Relaxed structures: P42/mnm RuO2(110) on Fm-3m SrO(100)

5 cells of RuO2(110) on 8 of SrO(100), with [1-11] along [011]; the film is strained by +4.7% and +3.1% in the plane and −1.7% along its normal. The learned potential PET-MAD placed the film on the substrate, for up to three pairs of terminations. DFT then relaxed up to 6 Å on each side of the interface, with the rest of the substrate held and the rest of the film rigid, and the same atoms of each slab alone.

The interface (136 O, 40 Ru and 56 Sr atoms), relaxed in r2SCAN+rVV10:
232
Lattice="7.2816 0 0 0 14.5632 0 0 0 43.2" pbc="T T F"
Sr 0 0 6.982
Sr 3.64 0 6.982
Sr 0 3.641 6.982
Sr 3.64 3.641 6.982
Sr 0 7.282 6.982
Sr 3.64 7.282 6.982
Sr 0 10.922 6.982
Sr 3.64 10.922 6.982
O 1.819 1.816 7.053
O 5.46 1.816 7.053
O 1.819 5.457 7.053
O 5.46 5.457 7.053
O 1.819 9.098 7.053
O 5.46 9.098 7.053
O 1.819 12.738 7.053
O 5.46 12.738 7.053
O 3.639 0.001 9.534
O 7.28 0.001 9.534
Sr 1.821 1.822 9.532
Sr 5.462 1.822 9.532
O 3.639 3.642 9.534
O 7.28 3.642 9.534
Sr 1.821 5.463 9.532
Sr 5.462 5.463 9.532
O 3.639 7.283 9.534
O 7.28 7.283 9.534
Sr 1.821 9.104 9.532
Sr 5.462 9.104 9.532
O 3.639 10.924 9.534
O 7.28 10.924 9.534
Sr 1.821 12.744 9.532
Sr 5.462 12.744 9.532
Sr 0 0 12.114
Sr 3.641 0 12.114
O 1.82 1.82 12.114
O 5.461 1.82 12.114
Sr 0 3.641 12.114
Sr 3.641 3.641 12.114
O 1.82 5.461 12.114
O 5.461 5.461 12.114
Sr 0 7.282 12.114
Sr 3.641 7.282 12.114
O 1.82 9.102 12.114
O 5.461 9.102 12.114
Sr 0 10.922 12.114
Sr 3.641 10.922 12.114
O 1.82 12.743 12.114
O 5.461 12.743 12.114
O 0 0 14.688
O 3.641 0 14.688
Sr 1.82 1.82 14.688
Sr 5.461 1.82 14.688
O 0 3.641 14.688
O 3.641 3.641 14.688
Sr 1.82 5.461 14.688
Sr 5.461 5.461 14.688
O 0 7.282 14.688
O 3.641 7.282 14.688
Sr 1.82 9.102 14.688
Sr 5.461 9.102 14.688
O 0 10.922 14.688
O 3.641 10.922 14.688
Sr 1.82 12.743 14.688
Sr 5.461 12.743 14.688
Sr 0 0 17.263
Sr 3.641 0 17.263
O 1.82 1.82 17.263
O 5.461 1.82 17.263
Sr 0 3.641 17.263
Sr 3.641 3.641 17.263
O 1.82 5.461 17.263
O 5.461 5.461 17.263
Sr 0 7.282 17.263
Sr 3.641 7.282 17.263
O 1.82 9.102 17.263
O 5.461 9.102 17.263
Sr 0 10.922 17.263
Sr 3.641 10.922 17.263
O 1.82 12.743 17.263
O 5.461 12.743 17.263
Sr 5.465 9.118 19.728
Sr 5.475 1.828 19.792
O 3.636 3.638 19.838
O 0.021 3.668 19.846
Sr 1.841 5.437 19.84
Sr 5.452 5.453 19.82
Sr 1.822 9.136 19.847
Sr 1.839 12.732 19.821
O 3.656 14.557 19.844
Sr 1.824 1.835 19.859
O 3.672 7.336 19.888
O 7.247 7.303 19.851
O 3.709 10.906 19.888
O 7.238 10.882 19.874
Sr 5.481 12.716 19.921
O 0.009 14.548 19.861
O 5.549 1.807 22.17
O 5.354 5.572 22.203
O 1.783 9.046 22.195
O 1.792 12.775 22.198
O 1.872 5.447 22.333
Sr 3.649 0.122 22.411
O 1.806 1.875 22.364
Sr 0.075 7.087 22.414
Sr 0.028 14.528 22.402
Sr 7.277 3.604 22.491
Sr 3.705 3.652 22.511
Sr 3.528 7.302 22.455
O 5.606 12.646 22.507
Sr 0.186 10.945 22.644
Sr 3.559 11.139 22.695
O 4.953 9.243 23.669
O 4.636 2.189 24.567
O 6.41 4.944 24.558
O 0.417 7.942 24.619
O 1.863 10.863 24.571
O 3.319 13.766 24.612
Ru 4.806 9.367 25.523
O 2.968 8.469 25.624
O 6.636 10.325 25.602
O 4.394 11.392 25.576
O 5.864 14.36 25.642
Ru 4.05 0.672 25.692
O 2.25 1.553 25.727
O 0.051 2.667 25.659
Ru 5.526 3.57 25.658
O 3.716 4.467 25.654
O 1.521 5.58 25.725
Ru 6.999 6.459 25.701
O 5.175 7.311 25.652
Ru 1.147 9.394 25.699
Ru 2.591 12.319 25.704
Ru 6.213 12.336 25.71
O 0.786 13.234 25.655
Ru 0.436 0.679 25.81
Ru 1.881 3.561 25.775
Ru 3.342 6.457 25.824
O 4.814 2.107 26.901
O 6.242 5.023 26.905
O 0.442 7.948 26.912
O 1.871 10.848 26.9
O 3.34 13.753 26.914
O 4.801 9.388 27.521
O 1.893 3.57 27.64
O 6.257 12.289 27.589
O 0.421 0.633 27.654
O 3.352 6.496 27.663
O 5.194 0.08 28.801
O 2.962 1.219 28.801
Ru 1.167 2.105 28.812
Ru 4.814 2.105 28.8
O 6.655 2.997 28.803
O 4.412 4.129 28.805
Ru 2.616 5.023 28.816
Ru 6.253 5.022 28.801
O 0.824 5.909 28.801
O 5.873 7.051 28.801
Ru 0.441 7.93 28.803
Ru 4.095 7.958 28.782
O 2.289 8.829 28.797
O 0.042 9.952 28.795
Ru 1.892 10.844 28.8
Ru 5.526 10.826 28.759
O 3.739 11.724 28.789
O 1.5 12.864 28.8
Ru 6.982 13.743 28.801
Ru 3.347 13.758 28.803
O 0.435 0.65 29.988
O 1.892 3.562 29.988
O 3.348 6.475 29.988
O 4.804 9.387 29.988
O 6.261 12.3 29.988
O 4.802 2.109 30.721
O 6.258 5.021 30.721
O 0.433 7.934 30.721
O 1.889 10.847 30.721
O 3.346 13.759 30.721
Ru 0.431 0.652 31.919
Ru 4.071 0.652 31.9
O 2.274 1.551 31.909
O 0.043 2.665 31.907
Ru 1.887 3.565 31.919
Ru 5.527 3.565 31.9
O 3.73 4.464 31.909
O 1.5 5.578 31.907
Ru 3.343 6.477 31.919
Ru 6.984 6.478 31.9
O 5.186 7.377 31.909
O 2.956 8.491 31.907
Ru 1.158 9.39 31.9
Ru 4.8 9.39 31.919
O 6.643 10.289 31.909
O 4.412 11.403 31.907
Ru 2.615 12.303 31.9
Ru 6.256 12.303 31.919
O 0.817 13.202 31.909
O 5.869 14.316 31.907
O 4.8 2.107 33.076
O 6.257 5.02 33.076
O 0.431 7.932 33.076
O 1.888 10.845 33.076
O 3.344 13.758 33.076
O 0.427 0.65 33.836
O 1.883 3.563 33.836
O 3.339 6.476 33.836
O 4.796 9.388 33.836
O 6.252 12.301 33.836
Ru 4.794 2.104 34.934
Ru 6.251 5.017 34.934
Ru 0.425 7.929 34.934
Ru 1.882 10.842 34.934
Ru 3.338 13.755 34.934
O 5.155 0.105 35.074
O 2.976 1.191 35.077
Ru 1.154 2.106 35.102
O 6.612 3.017 35.074
O 4.433 4.104 35.077
Ru 2.61 5.019 35.102
O 0.786 5.93 35.074
O 5.889 7.016 35.077
Ru 4.066 7.931 35.102
O 2.243 8.843 35.074
O 0.064 9.929 35.077
Ru 5.523 10.844 35.102
O 3.699 11.755 35.074
O 1.52 12.841 35.077
Ru 6.979 13.757 35.102
O 0.422 0.65 36.13
O 1.879 3.562 36.13
O 3.335 6.475 36.13
O 4.792 9.388 36.13
O 6.248 12.3 36.13

The strained slab of P42/mnm RuO2(110) alone (80 O and 40 Ru atoms), relaxed in r2SCAN+rVV10:
120
Lattice="7.2816 0 0 0 14.5632 0 0 0 25.6" pbc="T T F"
O 4.811 2.118 7.038
O 6.268 5.031 7.038
O 0.442 7.943 7.038
O 1.899 10.856 7.038
O 3.355 13.769 7.038
Ru 4.084 0.662 8.06
O 2.264 1.567 8.112
O 0.078 2.669 8.111
Ru 5.54 3.575 8.06
O 3.721 4.48 8.111
O 1.535 5.582 8.111
Ru 6.997 6.487 8.06
O 5.177 7.392 8.111
O 2.991 8.495 8.111
Ru 1.171 9.4 8.06
O 6.633 10.305 8.111
O 4.447 11.407 8.112
Ru 2.628 12.312 8.06
O 0.808 13.218 8.111
O 5.903 14.32 8.111
Ru 0.443 0.662 8.241
Ru 1.9 3.575 8.241
Ru 3.356 6.487 8.241
Ru 4.812 9.4 8.241
Ru 6.269 12.312 8.241
O 4.813 2.118 9.335
O 6.269 5.031 9.335
O 0.444 7.944 9.335
O 1.901 10.856 9.335
O 3.357 13.769 9.335
O 0.445 0.663 10.088
O 1.901 3.575 10.088
O 3.358 6.488 10.088
O 4.814 9.401 10.088
O 6.27 12.313 10.088
O 5.203 0.098 11.238
O 2.97 1.227 11.237
Ru 4.815 2.119 11.236
O 6.659 3.011 11.239
O 4.427 4.14 11.237
Ru 6.271 5.032 11.236
O 0.834 5.924 11.238
O 5.883 7.053 11.237
Ru 0.446 7.944 11.236
O 2.291 8.836 11.238
O 0.058 9.965 11.237
Ru 1.902 10.857 11.236
O 3.747 11.749 11.238
O 1.514 12.878 11.237
Ru 3.358 13.77 11.236
Ru 1.174 2.119 11.255
Ru 2.631 5.032 11.255
Ru 4.087 7.944 11.255
Ru 5.543 10.857 11.255
Ru 6.999 13.77 11.255
O 0.447 0.662 12.434
O 1.903 3.575 12.434
O 3.36 6.488 12.434
O 4.816 9.4 12.434
O 6.272 12.313 12.434
O 4.814 2.122 13.167
O 6.27 5.034 13.167
O 0.445 7.947 13.167
O 1.901 10.86 13.167
O 3.357 13.772 13.167
Ru 4.083 0.665 14.347
Ru 5.539 3.578 14.347
Ru 6.995 6.49 14.347
Ru 1.17 9.403 14.347
Ru 2.626 12.316 14.347
Ru 0.443 0.665 14.365
O 2.285 1.564 14.356
O 0.055 2.678 14.354
Ru 1.899 3.577 14.365
O 3.742 4.477 14.356
O 1.511 5.591 14.354
Ru 3.355 6.49 14.365
O 5.198 7.389 14.356
O 2.968 8.503 14.354
Ru 4.811 9.403 14.365
O 6.654 10.302 14.356
O 4.424 11.416 14.354
Ru 6.268 12.315 14.365
O 0.829 13.214 14.356
O 5.88 14.329 14.354
O 4.812 2.12 15.522
O 6.269 5.032 15.522
O 0.443 7.945 15.522
O 1.9 10.858 15.522
O 3.356 13.77 15.522
O 0.438 0.663 16.282
O 1.895 3.576 16.282
O 3.351 6.488 16.282
O 4.807 9.401 16.282
O 6.264 12.314 16.282
Ru 4.806 2.117 17.38
Ru 6.262 5.029 17.38
Ru 0.437 7.942 17.38
Ru 1.893 10.855 17.38
Ru 3.35 13.767 17.38
O 5.167 0.117 17.52
O 2.988 1.204 17.523
Ru 1.165 2.119 17.548
O 6.623 3.03 17.52
O 4.444 4.116 17.523
Ru 2.622 5.031 17.548
O 0.798 5.943 17.52
O 5.901 7.029 17.523
Ru 4.078 7.944 17.548
O 2.254 8.855 17.52
O 0.075 9.942 17.523
Ru 5.534 10.857 17.548
O 3.711 11.768 17.52
O 1.532 12.854 17.523
Ru 6.991 13.769 17.548
O 0.434 0.663 18.577
O 1.891 3.575 18.577
O 3.347 6.488 18.577
O 4.803 9.4 18.577
O 6.26 12.313 18.577
